Relaxed crystal structures

Zr4CoPd (P4/mcc), relaxed in r2SCAN:
{"group": "P4/mcc", "cell": {"a": 6.5, "c": 5.456}, "sites": [["Zr", "8m", 0.1524, 0.3229, 0], ["Co", "2a", 0, 0, 0.25], ["Pd", "2c", 0.5, 0.5, 0.25]]}

Zr4CoPd (I422), relaxed in r2SCAN:
{"group": "I422", "cell": {"a": 6.532, "c": 5.435}, "sites": [["Zr", "8j", 0.1636, 0.6636, 0.25], ["Co", "2a", 0, 0, 0], ["Pd", "2b", 0, 0, 0.5]]}
